Relaxed point defects in PtSi2 (Pnnm)

Each is one defect in a periodic cell, named by the atoms that it adds and removes. Nearby atoms may have rearranged, and its site needn't be the most stable one. Unless it was free, the lattice is the bulk crystal's, which may come from another functional.

Sn in place of one Pt atom (Pt15Si32Sn), relaxed in r2SCAN:
48
Lattice="-5.6209 -6.0501 5.6412 5.6209 -6.0501 5.6412 5.6209 6.0501 5.6412" pbc="T T T"
Sn 0 0 0
Si -0.905 -2.267 2.797
Pt 0 0 2.814
Pt -2.785 -2.998 4.221
Pt 2.79 -3.024 4.223
Si 3.721 0.729 4.214
Pt 2.785 2.998 4.221
Si 1.892 -0.74 4.262
Pt 0 -6.05 5.641
Si 0.91 -3.768 5.641
Si -0.899 -2.272 5.641
Si 4.637 -2.248 5.641
Pt 0 0 5.641
Pt 5.621 0 5.641
Si 4.674 3.54 5.641
Si 1.892 -0.74 7.02
Si 1.859 -6.85 7.051
Si -1.859 -5.25 7.051
Pt -2.785 -2.998 7.061
Pt 2.79 -3.024 7.06
Si 3.721 0.729 7.068
Pt 2.785 2.998 7.061
Si -3.575 -6.814 7.29
Si 3.575 -5.287 7.29
Si 6.526 -3.783 8.438
Si -0.898 -8.33 8.471
Pt 0 -6.05 8.466
Si 0.898 -3.77 8.471
Si -0.905 -2.267 8.485
Si 4.723 -2.28 8.453
Pt 0 0 8.468
Pt 5.621 0 8.457
Si 6.519 2.28 8.453
Si 2.046 -0.764 9.633
Si 9.195 0.764 9.633
Si 1.899 -6.779 9.855
Si 3.729 -5.31 9.904
Pt 2.831 -3.026 9.864
Si 7.48 -0.8 9.873
Si 3.762 0.8 9.873
Si 0.947 -9.59 11.282
Si 0.984 -3.802 11.282
Si 6.52 -3.778 11.282
Si 4.711 -2.282 11.282
Si 1.899 -6.779 12.71
Si 3.729 -5.31 12.661
Pt 2.831 -3.026 12.701
Si 6.526 -3.783 14.127

Sn in place of one Si atom (Pt16Si31Sn), relaxed in r2SCAN:
48
Lattice="-5.6209 -6.0501 5.6412 5.6209 -6.0501 5.6412 5.6209 6.0501 5.6412" pbc="T T T"
Si -0.877 -2.274 2.773
Pt 0.015 0.002 2.802
Pt -2.696 -2.97 4.176
Pt 2.778 -3.036 4.218
Si 1.886 -0.746 4.218
Si 3.721 0.736 4.209
Pt 2.801 3.012 4.249
Pt 0.002 -6.05 5.643
Si 0.912 -3.776 5.644
Si -0.888 -2.274 5.644
Si 4.504 -2.111 5.644
Pt 0.018 0 5.643
Pt 5.615 0.029 5.643
Si 4.703 3.686 5.644
Pt 5.564 5.92 5.643
Si -3.708 -6.782 7.039
Pt 2.8 3.011 7.037
Si 1.884 -6.808 7.055
Si -1.872 -5.283 7.056
Si 3.709 -5.333 7.059
Pt -2.697 -2.97 7.11
Pt 2.777 -3.037 7.069
Si 1.885 -0.747 7.067
Si 3.721 0.735 7.076
Pt 5.634 -0.011 8.449
Si 6.546 2.269 8.427
Si -0.91 -8.341 8.47
Pt 0.013 -6.061 8.478
Si 0.925 -3.781 8.502
Si 6.558 -3.763 8.504
Si -0.878 -2.274 8.513
Si 4.711 -2.291 8.459
Pt 0.015 0.002 8.484
Si 1.924 -6.767 9.872
Si 3.754 -5.294 9.874
Pt 2.839 -3.014 9.878
Si 7.505 -0.758 9.872
Si 1.913 -0.732 9.887
Si 9.33 0.718 9.867
Si 3.749 0.767 9.871
Sn 0.835 -9.766 11.284
Si 0.951 -3.769 11.285
Si 6.53 -3.77 11.285
Si 4.715 -2.272 11.285
Si 1.923 -6.768 12.695
Si 3.754 -5.294 12.693
Pt 2.838 -3.015 12.691
Si 6.557 -3.763 14.066
